Relaxed structures: Pm-3m VIr3(110) on Pm-3m ZrRu(110)

3 cells of VIr3(110) on 4 of ZrRu(110), with [1-11] along [001]; the film is strained by −1.1% and −1.1% in the plane and +0.7% along its normal. The learned potential PET-MAD placed the film on the substrate, for up to three pairs of terminations. DFT then relaxed up to 6 Å on each side of the interface, with the rest of the substrate held and the rest of the film rigid, and the same atoms of each slab alone.

The interface (45 Ir, 20 Ru, 15 V and 20 Zr atoms), relaxed in r2SCAN+rVV10:
100
Lattice="6.5082 0 0 0 9.204 0 0 0 38.4" pbc="T T F"
Zr 0.007 0 7.529
Zr 3.261 0 7.529
Zr 0.007 4.602 7.529
Zr 3.261 4.602 7.529
Ru 1.634 2.298 7.777
Ru 4.888 2.298 7.777
Ru 1.634 6.9 7.777
Ru 4.888 6.9 7.777
Zr 0.006 2.301 9.845
Zr 3.26 2.301 9.845
Zr 0.006 6.904 9.845
Zr 3.26 6.904 9.845
Ru 1.627 4.6 9.864
Ru 4.881 4.6 9.864
Ru 1.627 9.202 9.864
Ru 4.881 9.202 9.864
Zr 0 0 12.184
Zr 3.254 0 12.184
Ru 1.627 2.301 12.184
Ru 4.881 2.301 12.184
Zr 0 4.602 12.184
Zr 3.254 4.602 12.184
Ru 1.627 6.903 12.184
Ru 4.881 6.903 12.184
Ru 4.878 -0.001 14.424
Ru 4.878 4.608 14.426
Zr 0.012 2.279 14.471
Zr 3.24 2.324 14.495
Ru 1.64 4.614 14.499
Zr 0.01 6.888 14.471
Zr 3.243 6.915 14.493
Ru 1.621 9.193 14.5
Ru 4.887 2.306 16.595
Ru 4.883 6.912 16.584
Zr 3.282 0.096 16.84
Ru 1.623 2.301 16.819
Zr 6.486 4.509 16.781
Zr 6.46 9.106 16.818
Zr 3.317 4.708 16.894
Ru 1.607 6.887 16.954
Ir 5.898 1.527 18.879
Ir 3.73 2.925 18.869
Ir 1.552 4.51 18.893
Ir 5.903 6.066 18.859
Ir 3.764 7.624 18.862
Ir 1.609 9.174 18.895
V 1.58 6.848 20.019
V 3.764 0.655 20.137
V 5.895 3.814 20.112
Ir 1.565 2.239 20.223
Ir 3.748 5.283 20.205
Ir 5.917 8.391 20.219
Ir 5.914 1.452 21.576
Ir 3.744 3.019 21.563
Ir 1.58 4.546 21.58
Ir 5.912 6.072 21.553
Ir 3.744 7.601 21.551
Ir 1.57 9.133 21.585
V 1.575 2.239 22.817
V 3.746 5.304 22.834
V 5.911 8.369 22.833
Ir 3.745 0.703 22.908
Ir 5.911 3.769 22.908
Ir 1.574 6.838 22.924
Ir 5.913 1.469 24.243
Ir 3.744 3.003 24.243
Ir 1.575 4.537 24.243
Ir 5.913 6.071 24.243
Ir 3.744 7.605 24.243
Ir 1.575 9.139 24.243
V 3.744 0.702 25.595
Ir 1.575 2.236 25.595
V 5.913 3.77 25.595
Ir 3.744 5.304 25.595
V 1.575 6.838 25.595
Ir 5.913 8.372 25.595
Ir 5.911 1.47 26.945
Ir 3.743 3.002 26.946
Ir 1.573 4.538 26.945
Ir 5.912 6.07 26.946
Ir 3.742 7.606 26.945
Ir 1.573 9.138 26.946
Ir 3.743 0.701 28.303
V 1.575 2.236 28.29
Ir 5.912 3.769 28.303
V 3.744 5.304 28.29
Ir 1.573 6.837 28.303
V 5.913 8.372 28.29
Ir 5.907 1.47 29.716
Ir 3.742 3.001 29.711
Ir 1.568 4.538 29.716
Ir 5.912 6.069 29.711
Ir 3.738 7.606 29.716
Ir 1.573 9.137 29.711
V 3.742 0.7 30.784
V 5.911 3.768 30.784
V 1.573 6.836 30.784
Ir 1.575 2.234 30.888
Ir 3.744 5.302 30.888
Ir 5.914 8.37 30.888

The strained slab of Pm-3m VIr3(110) alone (45 Ir and 15 V atoms), relaxed in r2SCAN+rVV10:
60
Lattice="6.5082 0 0 0 9.204 0 0 0 25.6" pbc="T T F"
Ir 5.877 1.503 6.829
Ir 3.783 2.97 6.828
Ir 1.538 4.571 6.829
Ir 5.952 6.038 6.828
Ir 3.708 7.639 6.829
Ir 1.614 9.106 6.828
V 3.746 0.702 8.002
V 5.915 3.77 8.002
V 1.577 6.838 8.002
Ir 1.577 2.236 8.085
Ir 3.746 5.304 8.085
Ir 5.915 8.372 8.085
Ir 5.919 1.465 9.452
Ir 3.742 3.008 9.452
Ir 1.58 4.533 9.452
Ir 5.912 6.076 9.452
Ir 3.749 7.601 9.452
Ir 1.573 9.144 9.452
V 1.577 2.237 10.747
V 3.746 5.305 10.747
V 5.915 8.373 10.747
Ir 3.746 0.703 10.811
Ir 5.915 3.771 10.811
Ir 1.576 6.839 10.811
Ir 5.915 1.47 12.125
Ir 3.746 3.004 12.125
Ir 1.576 4.538 12.125
Ir 5.915 6.072 12.125
Ir 3.746 7.606 12.125
Ir 1.576 9.14 12.125
V 3.746 0.703 13.477
Ir 1.576 2.237 13.477
V 5.915 3.771 13.477
Ir 3.746 5.305 13.477
V 1.576 6.839 13.477
Ir 5.915 8.373 13.477
Ir 5.913 1.471 14.827
Ir 3.745 3.003 14.828
Ir 1.574 4.539 14.827
Ir 5.914 6.071 14.828
Ir 3.744 7.607 14.827
Ir 1.575 9.139 14.828
Ir 3.744 0.702 16.185
V 1.576 2.237 16.172
Ir 5.914 3.77 16.185
V 3.746 5.305 16.172
Ir 1.575 6.838 16.185
V 5.915 8.373 16.172
Ir 5.909 1.471 17.598
Ir 3.744 3.002 17.593
Ir 1.57 4.539 17.598
Ir 5.913 6.07 17.593
Ir 3.739 7.607 17.598
Ir 1.575 9.138 17.593
V 3.744 0.701 18.666
V 5.913 3.769 18.666
V 1.574 6.837 18.666
Ir 1.577 2.235 18.77
Ir 3.746 5.303 18.77
Ir 5.915 8.371 18.77

The interface (45 Ir, 20 Ru, 15 V and 20 Zr atoms), relaxed in r2SCAN+rVV10:
100
Lattice="6.5082 0 0 0 9.204 0 0 0 38.4" pbc="T T F"
Zr 0.007 0 7.563
Zr 3.261 0 7.563
Zr 0.007 4.602 7.563
Zr 3.261 4.602 7.563
Ru 1.634 2.298 7.811
Ru 4.888 2.298 7.811
Ru 1.634 6.9 7.811
Ru 4.888 6.9 7.811
Zr 0.006 2.301 9.879
Zr 3.26 2.301 9.879
Ru 1.627 4.6 9.898
Ru 4.881 4.6 9.898
Zr 0.006 6.904 9.879
Zr 3.26 6.904 9.879
Ru 1.627 9.202 9.898
Ru 4.881 9.202 9.898
Zr 0 0 12.218
Zr 3.254 0 12.218
Ru 1.627 2.301 12.218
Ru 4.881 2.301 12.218
Zr 0 4.602 12.218
Zr 3.254 4.602 12.218
Ru 1.627 6.903 12.218
Ru 4.881 6.903 12.218
Ru 1.626 0 14.537
Ru 4.881 0 14.456
Zr 0.041 2.27 14.51
Zr 3.269 2.337 14.514
Ru 1.626 4.602 14.528
Ru 4.88 4.602 14.481
Zr 3.212 6.934 14.51
Zr 6.492 6.867 14.514
Ru 4.941 2.222 16.643
Ru 4.82 6.981 16.643
Zr 3.297 0.164 16.849
Zr 6.46 4.461 16.846
Zr 3.3 4.743 16.846
Zr 6.462 9.039 16.85
Ru 1.62 2.326 16.942
Ru 1.632 6.878 16.94
Ir 3.765 3.065 18.846
Ir 5.995 6.138 18.846
Ir 1.627 -0.001 18.867
V 5.945 1.649 18.942
V 3.816 7.554 18.941
V 1.626 4.602 19.09
Ir 3.799 0.746 20.121
Ir 1.631 2.279 20.136
Ir 5.957 3.843 20.131
Ir 3.802 5.36 20.13
Ir 1.621 6.925 20.137
Ir 5.961 8.459 20.119
Ir 5.962 1.532 21.529
V 3.803 3.045 21.546
V 5.958 6.158 21.546
Ir 3.799 7.671 21.529
V 1.626 0 21.58
Ir 1.626 4.602 21.564
Ir 3.792 0.77 22.864
Ir 1.628 2.293 22.864
Ir 5.958 3.834 22.873
Ir 3.803 5.369 22.873
Ir 1.624 6.91 22.864
Ir 5.968 8.433 22.865
Ir 1.626 0 24.232
V 5.965 1.534 24.232
Ir 3.796 3.068 24.232
V 1.626 4.602 24.232
Ir 5.965 6.136 24.232
V 3.796 7.67 24.232
Ir 3.796 0.767 25.584
Ir 1.626 2.301 25.584
Ir 5.965 3.835 25.584
Ir 3.796 5.369 25.584
Ir 1.626 6.903 25.584
Ir 5.965 8.437 25.584
Ir 5.965 1.534 26.91
Ir 1.626 4.602 26.91
Ir 3.795 7.67 26.91
V 3.797 3.065 26.964
V 5.966 6.133 26.964
V 1.627 9.201 26.964
Ir 3.792 0.767 28.259
Ir 1.628 2.298 28.259
Ir 5.962 3.835 28.259
Ir 3.797 5.366 28.259
Ir 1.623 6.903 28.259
Ir 5.967 8.434 28.259
Ir 3.797 3.067 29.596
Ir 5.966 6.135 29.596
Ir 1.627 9.203 29.596
V 5.966 1.533 29.74
V 1.627 4.601 29.74
V 3.796 7.669 29.74
Ir 3.832 0.739 30.877
Ir 1.595 2.322 30.879
Ir 6.001 3.807 30.877
Ir 3.764 5.39 30.879
Ir 1.662 6.875 30.877
Ir 5.933 8.458 30.879

The strained slab of Pm-3m VIr3(110) alone (45 Ir and 15 V atoms), relaxed in r2SCAN+rVV10:
60
Lattice="6.5082 0 0 0 9.204 0 0 0 25.6" pbc="T T F"
Ir 3.795 3.066 6.817
Ir 5.965 6.134 6.817
Ir 1.626 9.202 6.817
V 5.965 1.532 6.934
V 1.627 4.6 6.934
V 3.796 7.668 6.934
Ir 3.801 0.764 7.966
Ir 1.621 2.299 7.967
Ir 5.97 3.832 7.966
Ir 3.791 5.367 7.967
Ir 1.632 6.9 7.966
Ir 5.96 8.435 7.967
Ir 5.965 1.532 9.395
V 3.796 3.066 9.441
Ir 1.626 4.6 9.395
V 5.966 6.134 9.441
Ir 3.796 7.668 9.395
V 1.627 9.202 9.441
Ir 3.795 0.766 10.762
Ir 1.627 2.298 10.763
Ir 5.964 3.834 10.762
Ir 3.797 5.366 10.763
Ir 1.625 6.902 10.762
Ir 5.966 8.434 10.763
V 5.965 1.532 12.123
Ir 3.796 3.066 12.123
V 1.627 4.6 12.123
Ir 5.965 6.134 12.123
V 3.796 7.668 12.123
Ir 1.627 9.202 12.123
Ir 3.796 0.765 13.476
Ir 1.627 2.299 13.476
Ir 5.965 3.833 13.476
Ir 3.796 5.367 13.476
Ir 1.627 6.901 13.476
Ir 5.965 8.435 13.476
Ir 5.965 1.532 14.801
Ir 1.626 4.6 14.801
Ir 3.796 7.668 14.801
V 3.797 3.063 14.856
V 5.967 6.131 14.856
V 1.628 9.199 14.856
Ir 3.793 0.765 16.15
Ir 1.628 2.297 16.151
Ir 5.962 3.833 16.15
Ir 3.798 5.365 16.151
Ir 1.623 6.901 16.15
Ir 5.967 8.433 16.151
Ir 3.797 3.065 17.488
Ir 5.966 6.133 17.488
Ir 1.628 9.201 17.488
V 5.966 1.531 17.631
V 1.627 4.599 17.631
V 3.797 7.667 17.631
Ir 3.832 0.737 18.769
Ir 1.595 2.321 18.771
Ir 6.001 3.805 18.769
Ir 3.764 5.388 18.771
Ir 1.663 6.873 18.769
Ir 5.934 8.457 18.771
